Relaxed structures from a DFT study of interstitial C near the interface of SiO2 on 4H-SiC(1-100)

They can include metastable forms and reference structures, such as a clean host or a free molecule. Learned potentials proposed many of the starting structures, and made any amorphous part.

A periodic cell (C81H4O69Si112, charge -2), relaxed in r2SCAN:
266
Lattice="12.3112 0 0 0 10.0772 0 -0.1149 0.7693 25.09" pbc="T T T"
C 4.625 7.198 0.146
Si 7.643 5.171 0.187
Si 4.547 5.283 0.166
C 7.779 7.075 0.198
C 1.508 7.193 0.229
H 3.057 10.035 0.156
Si 10.771 5.152 0.347
Si 1.498 5.303 0.313
C 10.762 7.044 0.363
C 6.094 4.582 1.043
Si 6.117 2.697 1.128
Si 3.046 2.791 1.116
C 9.174 4.549 1.119
Si 3.076 7.772 1.128
Si 6.183 7.778 1.052
C 6.19 9.662 1.143
Si 0.003 2.66 1.153
Si 9.206 2.704 1.213
C 0.009 4.546 1.17
C 3.054 4.685 1.176
Si 9.234 7.766 1.192
Si 12.3 7.77 1.18
C 3.065 9.64 1.181
C 12.252 9.649 1.177
C 9.213 9.661 1.155
Si 1.52 0.204 2.03
Si 4.615 0.211 2.011
C 1.548 2.097 2.017
C 4.573 2.11 1.989
Si 7.69 0.197 2.077
Si 10.739 0.195 2.082
C 7.657 2.094 2.051
C 10.76 2.09 2.057
C 6.171 7.125 2.845
Si 6.132 5.225 2.876
Si 9.203 5.221 2.914
Si 3.067 5.26 2.947
C -0.005 7.112 2.934
C 3.075 7.148 2.91
C 9.229 7.117 2.937
Si -0.008 5.211 2.951
Si 1.533 2.717 3.811
Si 4.594 2.719 3.793
Si 7.676 2.714 3.821
Si 10.758 2.713 3.828
C 1.533 4.607 3.834
C 4.608 4.61 3.798
C 7.668 4.602 3.792
C 10.747 4.601 3.809
Si 7.688 7.744 3.812
Si 10.768 7.741 3.837
Si 1.534 7.758 3.826
Si 4.626 7.762 3.785
C 1.518 9.646 3.799
C 7.697 9.632 3.823
C 10.747 9.629 3.828
C 4.621 9.651 3.782
Si 3.07 0.195 4.683
Si 6.156 0.196 4.69
Si 9.224 0.189 4.735
Si 12.288 0.195 4.698
C -0.015 2.093 4.687
C 3.066 2.092 4.681
C 6.14 2.09 4.671
C 9.22 2.088 4.711
Si 1.528 5.236 5.623
Si 4.611 5.237 5.59
Si 7.683 5.234 5.591
Si 10.757 5.234 5.603
C 1.534 7.132 5.601
C 4.622 7.134 5.565
C 7.693 7.125 5.582
C 10.767 7.124 5.603
C 3.07 9.647 6.442
C 6.171 9.639 6.44
C 12.277 9.638 6.444
Si -0.02 2.719 6.475
Si 3.064 2.713 6.47
Si 6.152 2.715 6.453
Si 9.229 2.71 6.504
C -0.025 4.609 6.492
C 3.075 4.606 6.489
C 6.147 4.604 6.459
C 9.225 4.601 6.482
Si -0.009 7.753 6.511
Si 3.081 7.757 6.491
Si 6.158 7.754 6.48
Si 9.231 7.75 6.5
C 9.233 9.639 6.501
C 1.502 2.095 7.323
C 4.626 2.091 7.296
Si 1.496 10.271 7.314
Si 4.636 10.269 7.311
C 7.682 2.085 7.357
C 10.772 2.094 7.392
Si 7.688 10.266 7.383
Si 10.778 10.27 7.404
Si 6.147 5.239 8.248
C 6.171 7.125 8.245
Si -0.026 5.244 8.298
Si 3.079 5.236 8.296
Si 9.232 5.23 8.281
C -0.011 7.127 8.292
C 3.089 7.125 8.266
C 9.238 7.127 8.271
C 1.482 9.614 9.026
C 4.651 9.606 9.033
Si 1.51 2.747 9.113
Si 4.618 2.748 9.066
Si 7.675 2.702 9.147
C 7.677 4.592 9.104
Si 10.787 2.709 9.204
C 1.506 4.627 9.15
C 4.641 4.625 9.165
C 10.753 4.603 9.215
Si 4.637 7.738 9.168
Si 1.556 7.752 9.184
Si 7.697 7.754 9.163
Si 10.767 7.759 9.197
C 7.69 9.64 9.156
C 10.798 9.647 9.182
C 3.075 2.105 9.749
Si 3.063 10.294 9.729
C 6.11 2.075 9.978
C 9.221 2.077 10.025
Si 6.108 10.267 10.025
Si 9.248 10.269 10.049
C 0.03 2.104 10.114
Si 0.064 10.271 10.118
Si 7.66 5.22 10.863
C 7.712 7.12 10.939
Si 1.571 5.215 10.966
Si 4.62 5.195 11.028
Si 10.759 5.252 11.036
C 4.682 7.13 10.961
C 10.757 7.144 10.997
C 1.589 7.155 10.986
C 2.921 10.239 11.423
Si 3.056 2.022 11.6
Si 6.053 2.648 11.76
Si 9.238 2.675 11.807
C 3.066 4.541 11.77
C 9.148 4.554 11.782
Si 0.024 7.769 11.836
Si 6.2 7.797 11.834
C 6.164 9.659 11.796
C 9.257 9.678 11.828
C 6.221 4.53 11.877
C -0.01 4.644 11.943
Si 9.216 7.802 11.871
C 0.016 9.612 11.927
Si 0.045 2.74 11.955
Si 3.186 7.637 12.004
C 7.632 2.103 12.638
C 3.193 9.347 12.603
C 4.586 1.999 12.717
C 10.762 2.069 12.72
Si 7.695 10.313 12.669
C 1.603 2.045 12.793
Si 10.792 10.265 12.801
Si 1.57 10.218 12.879
Si 4.777 10.204 12.999
O 8.714 4.933 13.158
O -0.048 7.101 13.338
O 3.461 6.76 13.37
Si 7.169 4.43 13.529
Si 3.02 5.211 13.465
O 6.432 7.483 13.465
O 9.023 7.525 13.506
Si 0.119 5.501 13.623
H 10.698 2.465 13.743
O 7.359 2.822 13.904
O 2.097 2.65 14.018
Si 3.752 2.755 14.141
O 1.582 5.247 14.234
O 7.734 9.697 14.189
Si 7.707 8.071 14.323
O 4.046 4.352 14.409
O 10.77 9.774 14.381
H 5.285 9.985 14.371
O 1.3 9.953 14.512
O 11.378 5.105 14.8
O 6.683 5.112 14.887
O 4.104 2.025 15.54
O 2.72 7.86 15.723
Si 1.613 9.062 15.797
O 7.635 7.79 15.926
Si 11.14 9.397 15.91
O 0.135 8.451 16.151
Si 11.271 4.707 16.352
Si 6.031 5.185 16.356
O 5.009 6.455 16.397
O 10.96 3.118 16.455
O 9.892 8.709 16.647
O 11.459 0.633 16.793
Si 3.934 7.593 16.772
Si 4.123 2.851 16.919
O 5.41 3.806 16.942
O 10.018 5.453 17.045
O 2.168 10.068 16.969
O 2.895 3.896 17.101
O 4.582 9.082 17.094
O 0.361 4.96 17.177
Si 8.45 8.346 17.241
O 7.29 5.311 17.337
Si 11.651 2.05 17.449
O 0.883 2.452 17.713
Si 1.471 3.958 17.828
Si 3.558 10.178 17.793
O 4.106 1.62 17.995
Si 8.714 5.54 18.001
O 7.71 9.631 17.971
O 3.224 7.152 18.18
O 8.628 7.147 18.363
O 10.993 2.158 18.923
O 8.846 4.361 19.141
O 3.286 9.602 19.296
O 1.765 4.357 19.372
Si 7.984 10.197 19.493
Si 3.351 7.999 19.552
O 9.561 9.792 19.611
O 7.86 1.78 19.787
O 4.822 7.675 20.144
Si 8.536 3.245 20.306
O 11.691 8.166 20.336
Si 11.258 2.169 20.516
O 2.086 7.586 20.456
O 6.986 9.307 20.477
Si 10.659 9.378 20.72
Si 1.18 4.349 20.871
O 11.521 0.647 21.023
O 0.174 3.089 21.019
O 9.882 2.791 21.096
O 0.365 5.747 21.081
Si 0.61 7.352 21.06
Si 6.103 8.039 21.055
O 6.958 6.669 21.239
O 7.774 4.171 21.443
O 2.422 4.152 21.935
O 9.673 8.973 21.929
Si 7.815 5.64 22.163
O 9.258 6.418 22.348
O 5.482 8.32 22.516
O 0.627 7.921 22.561
Si 9.384 7.891 23.059
O 2.948 8.974 23.107
Si 2.747 4.519 23.48
Si 1.418 8.803 23.64
Si 4.486 8.928 23.608
O 4.102 5.427 23.739
O 7.325 5.47 23.711
O 0.786 10.32 23.672
O 4.991 10.492 23.717
O 7.665 0.908 23.837
O 10.513 0.883 23.868
O 1.467 5.438 23.898
O 8.006 8.241 23.89
H 10.719 5.505 24.026
O 10.661 8.136 24.033
Si 6.191 1.12 24.543
Si 11.999 1.05 24.554
Si 9.088 1.214 24.584
O 2.869 3.272 24.552
O 5.977 2.73 24.732
O -0.078 2.669 24.754
O 9.097 2.837 24.796

A periodic cell (C81H4O69Si112, charge -3, net moment 1 μB), relaxed in r2SCAN:
266
Lattice="12.3112 0 0 0 10.0772 0 -0.1149 0.7693 25.09" pbc="T T T"
Si 4.491 5.295 0.21
Si 7.566 5.274 0.188
C 1.422 7.193 0.222
C 4.541 7.192 0.223
H 2.998 10.028 0.189
Si 10.67 5.166 0.315
Si 1.424 5.304 0.306
C 10.598 7.056 0.289
C 7.595 7.051 0.403
Si 6.047 2.704 1.139
Si 2.977 2.796 1.13
C 6.02 4.576 1.06
C 9.103 4.557 1.126
Si 6.123 7.74 1.13
Si 2.995 7.767 1.141
Si 12.173 7.768 1.116
Si 9.128 2.72 1.217
Si 12.232 2.671 1.158
C 12.236 4.561 1.163
C 2.973 4.686 1.196
Si 9.059 7.732 1.156
C 2.987 9.638 1.217
C 6.109 9.65 1.21
C 9.138 9.654 1.2
C 12.174 9.65 1.19
Si 1.439 0.203 2.042
Si 4.543 0.207 2.043
C 1.469 2.101 2.032
C 4.496 2.109 2.017
Si 7.614 0.197 2.102
Si 10.66 0.191 2.098
C 7.584 2.098 2.077
C 10.688 2.092 2.076
Si 6.056 5.242 2.879
Si 9.125 5.242 2.9
Si 12.22 5.218 2.937
C 12.212 7.118 2.911
C 2.985 7.15 2.94
Si 2.989 5.263 2.957
C 6.043 7.133 2.953
C 9.158 7.132 2.971
Si 1.458 2.721 3.818
Si 4.518 2.723 3.804
Si 7.601 2.724 3.828
Si 10.689 2.72 3.832
C 1.452 4.611 3.847
C 4.528 4.611 3.822
C 7.594 4.61 3.808
C 10.675 4.606 3.821
Si 7.604 7.74 3.826
Si 10.684 7.743 3.834
Si 1.443 7.757 3.816
Si 4.529 7.762 3.832
C 1.444 9.648 3.829
C 4.533 9.654 3.834
C 7.617 9.636 3.866
C 10.687 9.635 3.862
Si 2.993 0.196 4.715
Si 6.073 0.197 4.721
Si 9.153 0.192 4.738
Si 12.226 0.196 4.724
C 2.988 2.094 4.711
C 6.063 2.094 4.7
C 9.151 2.092 4.724
C 12.229 2.094 4.715
Si 1.457 5.238 5.622
Si 4.537 5.24 5.598
Si 7.612 5.241 5.588
Si 10.692 5.238 5.596
C 1.46 7.133 5.614
C 4.534 7.135 5.62
C 7.62 7.131 5.617
C 10.708 7.128 5.622
Si 2.995 2.716 6.483
Si 6.079 2.717 6.465
Si 9.165 2.717 6.494
Si 12.232 2.718 6.487
C 3.003 4.607 6.513
C 6.075 4.606 6.48
C 9.16 4.606 6.489
C 12.223 4.607 6.506
Si 3.005 7.753 6.516
Si 6.084 7.755 6.5
Si 9.166 7.752 6.5
Si 12.239 7.751 6.517
C 3.001 9.643 6.503
C 6.087 9.644 6.498
C 9.171 9.643 6.512
C 12.236 9.64 6.498
C 4.547 2.09 7.337
C 1.448 2.087 7.365
C 7.622 2.091 7.362
C 10.708 2.095 7.401
Si 1.456 10.267 7.387
Si 4.551 10.268 7.382
Si 7.631 10.272 7.382
Si 10.712 10.272 7.398
Si 3.015 5.236 8.305
Si 6.083 5.242 8.252
Si 9.173 5.239 8.267
Si 12.23 5.238 8.29
C 3.024 7.13 8.306
C 6.104 7.133 8.275
C 9.179 7.132 8.282
C 12.252 7.128 8.305
Si 1.454 2.711 9.133
Si 4.557 2.726 9.088
Si 7.63 2.72 9.13
C 7.623 4.608 9.109
Si 10.722 2.717 9.19
C 1.449 4.593 9.162
C 4.576 4.61 9.191
C 10.694 4.607 9.21
Si 1.492 7.744 9.218
Si 4.58 7.743 9.202
Si 7.641 7.761 9.172
Si 10.71 7.752 9.189
C 1.459 9.637 9.156
C 4.577 9.631 9.158
C 7.653 9.646 9.155
C 10.731 9.642 9.174
C 3.02 2.067 9.891
C 6.079 2.094 9.971
C 9.167 2.082 10.025
Si 3.018 10.253 10.007
Si 6.113 10.288 10.033
Si 9.201 10.274 10.047
C -0.046 2.099 10.121
Si 12.261 10.268 10.096
Si 1.454 5.225 10.941
Si 7.623 5.257 10.855
Si 4.609 5.229 11.022
Si 10.699 5.257 11.012
C 1.505 7.09 10.983
C 4.648 7.117 10.983
C 7.66 7.15 10.959
C 10.704 7.143 10.991
Si 3.022 2.633 11.616
Si 6.059 2.7 11.722
C 2.846 9.572 11.675
Si 9.198 2.692 11.792
C 2.997 4.52 11.757
C 9.105 4.566 11.766
Si -0.03 7.742 11.823
C 6.253 9.717 11.785
C 9.26 9.684 11.83
Si -0.041 2.75 11.942
C 6.198 4.564 11.88
C 12.22 4.633 11.938
Si 6.148 7.845 11.88
Si 9.182 7.808 11.864
C 12.239 9.614 11.892
Si 3.148 7.728 11.951
C 4.522 2.112 12.61
C 7.602 2.12 12.64
C 1.583 2.036 12.674
C 10.709 2.079 12.729
Si 1.489 10.222 12.697
Si 7.747 10.329 12.679
C 3.793 9.226 12.795
Si 10.76 10.279 12.804
Si 5.027 10.436 13.036
O 8.704 4.931 13.148
O 3.152 6.758 13.304
O 12.221 7.082 13.335
Si 7.162 4.448 13.529
Si 2.893 5.204 13.481
O 6.432 7.547 13.507
O 9.034 7.513 13.495
Si 0.022 5.48 13.625
H 10.637 2.475 13.751
O 7.323 2.838 13.9
O 2.111 2.49 13.974
Si 3.75 2.751 14.139
O 1.463 5.092 14.232
O 1.659 9.724 14.249
O 7.831 9.706 14.195
H 5.689 0.446 14.341
Si 7.749 8.082 14.345
O 3.966 4.364 14.372
O 10.873 9.83 14.386
O 11.303 5.117 14.819
O 6.701 5.132 14.88
O 4.2 2.051 15.499
Si 1.822 9.014 15.7
O 2.842 7.748 15.845
O 7.725 7.792 15.937
Si 11.248 9.386 15.905
O 0.304 8.521 16.017
O 11.056 3.068 16.401
Si 11.331 4.667 16.371
Si 6.159 5.185 16.397
O 5.156 6.451 16.427
O 10.058 8.556 16.572
O 2.348 10.115 16.787
O 11.496 0.589 16.854
Si 4.224 2.858 16.904
O 5.513 3.801 16.93
Si 4.101 7.575 16.881
O 2.982 3.887 17.033
O 4.717 9.099 17.045
O 0.456 4.913 17.126
O 10.138 5.399 17.147
Si 8.603 8.325 17.236
O 7.453 5.257 17.317
Si 11.736 2.035 17.447
O 0.991 2.404 17.629
Si 3.675 10.174 17.748
Si 1.568 3.914 17.789
O 7.981 9.67 17.912
O 4.209 1.624 17.95
Si 8.823 5.526 18.085
O 3.561 7.153 18.345
O 8.737 7.142 18.367
O 11.122 2.268 18.915
O 8.93 4.396 19.246
O 3.375 9.615 19.23
O 1.897 4.283 19.322
O 9.848 9.837 19.549
Si 8.238 10.202 19.471
O 8.065 1.784 19.707
Si 3.754 8.078 19.696
O -0.009 8.399 19.979
O 5.233 7.979 20.228
Si 8.633 3.211 20.36
O 7.248 9.374 20.415
Si 11.384 2.231 20.52
Si 11.077 9.375 20.508
O 2.525 7.609 20.649
Si 1.302 4.425 20.82
O 0.593 5.882 20.896
O 11.757 0.717 20.96
O 0.238 3.226 21.014
Si 0.948 7.473 20.953
O 9.997 2.771 21.129
O 6.915 6.453 21.213
Si 6.573 8.096 21.37
O 7.784 3.997 21.508
O 10.395 8.502 21.623
O 2.49 4.199 21.929
Si 7.81 5.509 22.18
O 9.313 6.185 22.265
O 0.682 7.969 22.47
O 7.915 8.349 22.488
Si 9.393 7.791 22.65
O 5.465 8.232 22.611
O 2.936 9.015 23.186
Si 2.73 4.538 23.496
Si 1.396 8.817 23.634
O 7.333 5.417 23.743
Si 4.488 8.886 23.657
O 0.719 10.318 23.693
O 4.065 5.444 23.783
O 4.95 10.468 23.758
O 7.606 0.863 23.892
O 10.444 0.868 23.881
O 1.42 5.428 23.894
H 10.66 5.469 24.015
O 10.284 8.167 23.985
Si 11.925 1.049 24.565
Si 6.137 1.082 24.596
Si 9.023 1.186 24.622
O 2.817 3.281 24.567
O 5.916 2.699 24.77
O 12.163 2.67 24.767
O 9.037 2.814 24.822

A periodic cell (C81H4O69Si112, charge -3, net moment 1 μB), relaxed in r2SCAN:
266
Lattice="12.3112 0 0 0 10.0772 0 -0.1149 0.7693 25.09" pbc="T T T"
Si 4.501 5.3 0.204
Si 7.578 5.276 0.19
C 1.431 7.199 0.217
C 4.552 7.197 0.217
H 3.006 10.032 0.176
Si 10.682 5.171 0.313
Si 1.434 5.31 0.302
C 10.61 7.06 0.283
C 7.606 7.054 0.398
Si 6.059 2.71 1.13
Si 2.987 2.803 1.124
C 6.03 4.582 1.057
C 9.116 4.563 1.125
Si 6.135 7.745 1.123
Si 9.071 7.737 1.146
Si 3.005 7.774 1.134
Si 12.183 7.774 1.11
Si 9.139 2.726 1.209
Si 12.242 2.677 1.151
C 12.248 4.567 1.161
C 2.983 4.693 1.191
C 2.997 9.646 1.204
C 6.122 9.656 1.198
C 9.15 9.66 1.184
C 12.182 9.656 1.179
Si 1.447 0.21 2.029
Si 4.555 0.214 2.027
C 1.478 2.108 2.024
C 4.507 2.116 2.007
Si 7.629 0.203 2.088
Si 10.667 0.197 2.087
C 7.597 2.104 2.067
C 10.698 2.099 2.069
Si 6.067 5.249 2.874
Si 9.137 5.25 2.896
Si 12.23 5.226 2.934
C 6.055 7.141 2.947
C 12.221 7.126 2.905
C 2.994 7.159 2.934
Si 2.999 5.272 2.952
C 9.171 7.138 2.962
Si 1.466 2.731 3.81
Si 4.53 2.733 3.794
Si 7.616 2.732 3.818
Si 10.697 2.728 3.826
C 1.461 4.62 3.844
C 4.539 4.62 3.817
C 7.608 4.617 3.803
C 10.685 4.614 3.819
Si 7.619 7.747 3.819
Si 1.451 7.767 3.809
Si 4.541 7.772 3.823
Si 10.694 7.751 3.829
C 7.637 9.643 3.849
C 10.692 9.642 3.85
C 1.45 9.658 3.813
C 4.547 9.664 3.817
Si 3.001 0.207 4.69
Si 6.095 0.206 4.693
Si 9.165 0.199 4.737
Si 12.228 0.206 4.707
C 2.998 2.105 4.697
C 6.077 2.103 4.686
C 9.162 2.099 4.723
C 12.236 2.105 4.708
Si 7.628 5.249 5.584
Si 10.701 5.247 5.595
Si 1.465 5.25 5.619
Si 4.55 5.251 5.592
C 1.468 7.145 5.61
C 4.545 7.147 5.614
C 7.638 7.138 5.611
C 10.717 7.136 5.62
Si 3.005 2.731 6.467
Si 6.096 2.729 6.451
Si 9.176 2.722 6.496
Si 12.236 2.731 6.48
C 3.013 4.622 6.507
C 6.091 4.617 6.472
C 9.172 4.612 6.492
C 12.23 4.62 6.507
Si 3.014 7.768 6.506
Si 6.101 7.763 6.489
Si 9.179 7.758 6.503
Si 12.246 7.762 6.516
C 9.185 9.649 6.521
C 12.231 9.65 6.475
C 3.008 9.659 6.469
C 6.118 9.651 6.457
C 1.454 2.105 7.347
C 4.563 2.105 7.31
Si 1.447 10.284 7.337
Si 4.584 10.283 7.306
C 7.631 2.095 7.362
C 10.719 2.104 7.408
Si 7.64 10.276 7.383
Si 10.726 10.279 7.412
Si 6.1 5.254 8.245
Si 9.185 5.242 8.276
Si 3.027 5.252 8.299
Si 12.236 5.255 8.294
C 3.033 7.144 8.3
C 6.117 7.141 8.267
C 9.195 7.137 8.289
C 12.262 7.143 8.313
C 4.613 9.648 9.04
Si 1.455 2.74 9.115
Si 4.578 2.748 9.062
Si 7.637 2.715 9.134
C 7.632 4.604 9.112
C 1.446 9.659 9.086
Si 10.732 2.72 9.201
C 1.455 4.619 9.161
C 4.593 4.625 9.176
C 10.706 4.614 9.227
Si 1.512 7.771 9.216
Si 4.586 7.764 9.189
Si 7.653 7.759 9.171
Si 10.724 7.76 9.209
C 7.655 9.646 9.17
C 10.753 9.65 9.208
C 3.03 2.114 9.845
Si 3.042 10.329 9.793
C 6.079 2.083 9.968
C 9.175 2.081 10.036
Si 6.082 10.273 10.017
C -0.028 2.11 10.125
Si 0 10.28 10.127
Si 9.204 10.273 10.062
Si 7.63 5.231 10.864
Si 1.472 5.223 10.951
Si 4.626 5.214 11.014
Si 10.712 5.253 11.041
C 1.514 7.106 11
C 4.665 7.099 10.976
C 7.676 7.129 10.957
C 10.719 7.149 11.022
C 3.076 9.468 11.269
Si 3.025 2.609 11.599
Si 6.048 2.659 11.729
Si 9.198 2.672 11.812
C 3.014 4.506 11.751
C 9.111 4.55 11.79
C 6.114 9.662 11.8
Si -0.022 2.732 11.949
C 6.196 4.531 11.884
Si 3.127 7.704 11.908
Si -0.012 7.752 11.859
Si 6.161 7.79 11.858
Si 9.177 7.803 11.886
C 9.227 9.681 11.851
C 12.25 4.625 11.959
C 0.026 9.617 11.964
C 4.507 2.041 12.601
C 7.591 2.097 12.646
C 1.603 2.003 12.682
C 10.722 2.062 12.741
C 3.123 9.389 12.728
Si 7.655 10.304 12.687
Si 10.767 10.261 12.828
Si 1.528 10.216 13.022
Si 4.717 10.27 12.952
O 8.69 4.916 13.167
O 3.38 6.737 13.277
O 12.24 7.086 13.364
Si 7.143 4.431 13.541
Si 2.983 5.211 13.474
O 6.4 7.492 13.489
O 8.992 7.525 13.519
Si 0.077 5.484 13.643
H 10.656 2.466 13.761
O 2.125 2.562 13.946
O 7.292 2.815 13.904
Si 3.772 2.721 14.133
O 1.547 5.182 14.228
O 7.691 9.695 14.206
H 5.234 10.14 14.328
O 4.03 4.328 14.357
Si 7.683 8.066 14.354
O 10.821 9.772 14.401
O 1.362 10.01 14.64
O 11.352 5.094 14.821
O 6.69 5.122 14.895
O 4.169 2.02 15.514
O 2.785 7.842 15.844
O 7.648 7.78 15.948
Si 1.69 9.056 15.916
Si 11.187 9.354 15.933
O 0.204 8.437 16.166
O 11.007 3.062 16.401
Si 11.287 4.66 16.374
Si 6.094 5.206 16.393
O 5.087 6.481 16.396
O 9.969 8.554 16.574
O 11.437 0.58 16.851
Si 4.168 2.86 16.902
O 5.442 3.823 16.922
Si 4.055 7.628 16.87
O 2.917 3.884 16.995
O 10.054 5.385 17.097
O 4.672 9.15 17.066
O 2.233 10.048 17.088
O 0.392 4.911 17.165
Si 8.529 8.31 17.248
Si 11.692 2.025 17.44
O 7.365 5.274 17.35
O 0.945 2.399 17.613
Si 1.522 3.906 17.787
O 7.924 9.656 17.934
Si 3.662 10.187 17.871
O 4.152 1.659 17.987
Si 8.763 5.511 18.077
O 3.518 7.206 18.337
O 8.691 7.125 18.376
O 11.092 2.256 18.913
O 8.896 4.373 19.231
O 1.887 4.265 19.315
O 3.504 9.638 19.375
O 9.828 9.81 19.547
Si 8.217 10.181 19.486
O 8.052 1.763 19.721
Si 3.781 8.053 19.73
O -0.001 8.39 19.973
O 5.264 7.865 20.224
Si 8.623 3.193 20.36
O 7.228 9.354 20.433
Si 11.374 2.218 20.514
Si 11.071 9.356 20.496
O 2.534 7.585 20.661
Si 1.296 4.413 20.816
O 11.744 0.702 20.948
O 0.59 5.872 20.893
O 0.234 3.211 21.006
Si 0.953 7.463 20.952
O 9.992 2.765 21.126
O 6.94 6.418 21.23
Si 6.584 8.057 21.375
O 7.79 3.971 21.523
O 10.402 8.472 21.609
O 2.486 4.194 21.925
Si 7.832 5.48 22.196
O 9.333 6.158 22.278
O 0.687 7.968 22.466
O 7.926 8.32 22.492
Si 9.406 7.769 22.648
O 5.466 8.227 22.6
O 2.944 9.018 23.18
Si 2.735 4.542 23.49
Si 1.404 8.82 23.626
Si 4.496 8.888 23.65
O 0.728 10.322 23.682
O 4.964 10.469 23.746
O 4.071 5.447 23.777
O 7.35 5.398 23.755
O 7.618 0.87 23.877
O 10.455 0.875 23.866
O 1.428 5.434 23.89
H 10.676 5.47 24.016
O 10.299 8.165 23.977
Si 6.149 1.086 24.583
Si 11.935 1.054 24.553
Si 9.035 1.193 24.608
O 2.824 3.285 24.561
O 5.926 2.703 24.76
O 12.171 2.675 24.76
O 9.05 2.82 24.812
